Relaxed structures: Pm-3n Mo3Ga(100) on Fm-3m ZrN(100)

2 cells of Mo3Ga(100) on 5 of ZrN(100), with [01-1] along [01-3]; the film is strained by +3.8% and +3.8% in the plane and −1.5% along its normal. The learned potential PET-MAD placed the film on the substrate, for up to three pairs of terminations. DFT then relaxed up to 6 Å on each side of the interface, with the rest of the substrate held and the rest of the film rigid, and the same atoms of each slab alone.

The interface (10 Ga, 30 Mo, 30 N and 30 Zr atoms), relaxed in r2SCAN+rVV10:
100
Lattice="3.2387 6.4773 0 -6.4773 3.2387 0 0 0 38.4" pbc="T T F"
N -6.473 3.24 7.004
N -3.234 3.24 7.004
N 0.004 3.24 7.004
N -3.234 6.478 7.004
N 0.004 6.478 7.004
Zr -1.618 1.62 7.207
Zr -4.856 4.858 7.207
Zr -1.618 4.858 7.207
Zr 1.621 4.858 7.207
Zr -1.618 8.097 7.207
N -1.617 1.619 9.359
Zr -3.239 3.237 9.392
Zr -0.001 3.237 9.392
N -4.856 4.857 9.359
N -1.617 4.857 9.359
N 1.621 4.857 9.359
Zr -3.239 6.476 9.392
Zr 0 6.476 9.392
Zr 3.238 6.476 9.392
N -1.617 8.096 9.359
N 0 0 11.668
Zr -1.619 1.619 11.668
N -3.239 3.239 11.668
N 0 3.239 11.668
Zr -4.858 4.858 11.668
Zr -1.619 4.858 11.668
Zr 1.619 4.858 11.668
N -3.239 6.477 11.668
N 0 6.477 11.668
Zr -1.619 8.097 11.668
Zr 0 0 13.959
N -1.619 1.619 13.959
Zr -3.239 3.239 13.959
Zr 0 3.239 13.959
N -4.858 4.858 13.959
N -1.619 4.858 13.959
N 1.619 4.858 13.959
Zr -3.239 6.477 13.959
Zr 0 6.477 13.959
N -1.619 8.097 13.959
Zr -4.856 4.862 16.249
Zr -1.62 4.857 16.247
Zr 1.615 4.854 16.249
N -0.001 0 16.311
Zr -1.618 1.623 16.295
N -3.245 3.235 16.311
N 0.003 3.237 16.312
N -3.243 6.478 16.312
N 0.004 6.48 16.311
Zr -1.622 8.092 16.294
N -1.6 1.627 18.444
N -1.622 4.857 18.43
N -1.642 8.088 18.441
N -4.877 4.856 18.462
N 1.635 4.859 18.458
Zr -3.238 3.31 18.657
Zr 0.038 3.253 18.666
Zr -0.005 6.402 18.657
Zr -3.281 6.462 18.66
Zr 3.236 6.477 18.664
Mo -1.572 1.888 20.542
Mo -1.683 7.823 20.538
Ga -1.639 4.851 21.474
Mo 1.186 4.404 21.703
Mo -4.478 5.285 21.695
Ga 3.217 6.464 21.678
Mo -3.603 2.954 21.905
Mo 0.332 6.746 21.9
Mo -0.754 2.457 22.865
Mo -2.528 7.237 22.856
Ga 1.599 3.227 24.118
Mo -5.278 3.658 24.119
Mo -2.849 4.458 24.107
Mo -0.433 5.237 24.107
Mo 1.997 6.038 24.119
Ga -0.023 8.085 24.175
Mo -0.843 2.424 25.29
Mo -2.44 7.272 25.288
Mo -3.669 2.832 26.517
Mo 1.189 4.451 26.517
Ga -1.641 4.847 26.517
Mo -4.472 5.244 26.518
Ga 3.217 6.467 26.517
Mo 0.386 6.864 26.518
Mo -0.831 2.419 27.762
Mo -2.45 7.277 27.762
Ga 1.597 3.23 28.844
Ga -0.022 8.088 28.844
Mo -5.29 3.631 28.931
Mo -2.852 4.445 28.934
Mo -0.432 5.251 28.931
Mo 2.006 6.064 28.934
Mo -0.831 2.423 30.233
Mo -2.45 7.281 30.233
Mo -3.686 2.89 31.062
Mo 1.172 4.509 31.062
Mo -4.447 5.193 31.064
Mo 0.411 6.812 31.064
Ga -1.638 4.856 31.397
Ga 3.22 6.475 31.397

The strained slab of Pm-3n Mo3Ga(100) alone (10 Ga and 30 Mo atoms), relaxed in r2SCAN+rVV10:
40
Lattice="3.2387 6.4773 0 -6.4773 3.2387 0 0 0 24" pbc="T T F"
Mo -1.586 2.169 6.594
Mo -1.717 7.516 6.595
Ga -1.651 4.843 7.598
Ga 3.207 6.463 7.593
Mo -3.691 2.864 7.824
Mo 1.204 4.376 7.84
Mo -4.505 5.31 7.84
Mo 0.389 6.823 7.824
Mo -0.766 2.44 8.803
Mo -2.536 7.247 8.803
Mo -5.295 3.641 10.124
Mo -2.872 4.449 10.124
Mo -0.43 5.238 10.124
Mo 1.994 6.045 10.124
Ga 1.588 3.224 10.201
Ga -0.031 8.082 10.156
Mo -0.871 2.404 11.312
Mo -2.431 7.282 11.313
Mo -3.679 2.828 12.531
Mo 1.179 4.447 12.531
Ga -1.651 4.843 12.53
Mo -4.482 5.24 12.531
Ga 3.207 6.462 12.53
Mo 0.376 6.859 12.531
Mo -0.841 2.415 13.775
Mo -2.46 7.273 13.775
Ga 1.587 3.225 14.858
Mo -5.3 3.627 14.945
Mo -2.862 4.441 14.948
Mo -0.442 5.246 14.945
Mo 1.996 6.06 14.948
Ga -0.032 8.083 14.858
Mo -0.841 2.419 16.247
Mo -2.46 7.277 16.247
Mo -3.696 2.885 17.076
Mo 1.162 4.505 17.076
Mo -4.457 5.189 17.078
Mo 0.401 6.808 17.078
Ga -1.648 4.851 17.411
Ga 3.21 6.47 17.411

The interface (10 Ga, 30 Mo, 30 N and 30 Zr atoms), relaxed in r2SCAN+rVV10:
100
Lattice="3.2387 6.4773 0 -6.4773 3.2387 0 0 0 38.4" pbc="T T F"
N -6.473 3.24 6.838
N -3.234 3.24 6.838
N 0.004 3.24 6.838
N -3.234 6.478 6.838
N 0.004 6.478 6.838
Zr -1.618 1.62 7.041
Zr -4.856 4.858 7.041
Zr -1.618 4.858 7.041
Zr 1.621 4.858 7.041
Zr -1.618 8.097 7.041
N -1.617 1.619 9.193
Zr -3.239 3.237 9.226
Zr -0.001 3.237 9.226
N -4.856 4.857 9.193
N -1.617 4.857 9.193
N 1.621 4.857 9.193
Zr -3.239 6.476 9.226
Zr 0 6.476 9.226
Zr 3.238 6.476 9.226
N -1.617 8.096 9.193
N 0 0 11.502
Zr -1.619 1.619 11.502
N -3.239 3.239 11.502
N 0 3.239 11.502
Zr -4.858 4.858 11.502
Zr -1.619 4.858 11.502
Zr 1.619 4.858 11.502
N -3.239 6.477 11.502
N 0 6.477 11.502
Zr -1.619 8.097 11.502
Zr 0 0 13.792
N -1.619 1.619 13.792
Zr -3.239 3.239 13.792
Zr 0 3.239 13.792
N -4.858 4.858 13.792
N -1.619 4.858 13.792
N 1.619 4.858 13.792
Zr -3.239 6.477 13.792
Zr 0 6.477 13.792
N -1.619 8.097 13.792
N 0.001 0 16.15
Zr -1.632 1.622 16.137
N -0.001 3.237 16.131
Zr -4.86 4.856 16.075
Zr -1.619 4.86 16.079
Zr 1.625 4.859 16.073
N -3.236 6.479 16.132
Zr -1.606 8.095 16.136
N -3.238 3.231 16.155
N 0.002 6.487 16.156
N -4.872 4.835 18.243
N 1.635 4.882 18.242
N -1.617 4.859 18.273
N -1.646 1.637 18.389
Zr 0.024 3.284 18.448
N -1.589 8.082 18.388
Zr -6.476 3.239 18.482
Zr -3.27 3.277 18.543
Zr -3.26 6.434 18.454
Zr 0.034 6.441 18.543
Mo -1.816 1.892 20.614
Mo -1.408 7.827 20.618
Ga -1.611 4.864 20.67
Mo 0.468 2.701 21.099
Ga -6.469 3.241 21.117
Mo -3.692 7.013 21.107
Mo -3.945 4.035 21.77
Mo 0.732 5.664 21.774
Ga -3.23 1.618 23.049
Mo -1.238 3.643 23.15
Mo -1.994 6.067 23.157
Mo -0.432 1.234 23.301
Ga 1.621 3.242 23.347
Mo -2.788 8.48 23.302
Mo -4.039 4.016 24.311
Mo 0.81 5.71 24.315
Mo -2.013 2.033 25.594
Mo 0.397 2.837 25.593
Ga -6.473 3.244 25.593
Ga -1.615 4.863 25.593
Mo -3.633 6.891 25.594
Mo -1.222 7.695 25.593
Mo -4.047 4.063 26.815
Mo 0.811 5.683 26.815
Mo -0.401 1.224 27.982
Ga -3.231 1.622 27.955
Mo -1.199 3.621 27.987
Mo -2.02 6.082 27.982
Ga -4.851 6.48 27.955
Mo -2.819 8.479 27.987
Mo -4.039 4.043 29.333
Mo 0.819 5.662 29.333
Mo -2.013 2.029 30.284
Mo 0.405 2.836 30.287
Mo -3.632 6.886 30.284
Mo -1.214 7.694 30.287
Ga -1.602 4.836 30.486
Ga -3.222 9.694 30.486
Mo -3.773 3.272 31.572
Mo 1.085 4.891 31.572

The strained slab of Pm-3n Mo3Ga(100) alone (10 Ga and 30 Mo atoms), relaxed in r2SCAN+rVV10:
40
Lattice="3.2387 6.4773 0 -6.4773 3.2387 0 0 0 24" pbc="T T F"
Ga -6.455 3.231 6.59
Ga -1.597 4.85 6.59
Mo -1.93 2.045 6.841
Mo 0.355 2.806 6.84
Mo -3.549 6.893 6.84
Mo -1.263 7.654 6.841
Mo -4.021 4.034 7.692
Mo 0.832 5.651 7.693
Mo -0.381 1.2 9.067
Ga -3.215 1.608 9.111
Mo -1.195 3.641 9.066
Mo -2.001 6.06 9.067
Ga -4.835 6.466 9.111
Mo -2.814 8.5 9.066
Mo -4.026 4.039 10.192
Mo 0.833 5.659 10.192
Mo -1.996 2.026 11.455
Mo 0.415 2.829 11.454
Ga -6.456 3.236 11.454
Ga -1.598 4.856 11.454
Mo -3.615 6.884 11.455
Mo -1.204 7.687 11.454
Mo -4.03 4.056 12.676
Mo 0.828 5.675 12.676
Mo -0.384 1.217 13.843
Ga -3.214 1.615 13.816
Mo -1.182 3.613 13.848
Mo -2.003 6.075 13.843
Ga -4.833 6.473 13.816
Mo -2.801 8.471 13.848
Mo -4.022 4.035 15.194
Mo 0.836 5.655 15.194
Mo -1.996 2.021 16.145
Mo 0.423 2.828 16.148
Mo -3.615 6.879 16.145
Mo -1.196 7.686 16.148
Ga -1.585 4.828 16.347
Ga -3.204 9.686 16.347
Mo -3.755 3.264 17.433
Mo 1.103 4.883 17.433
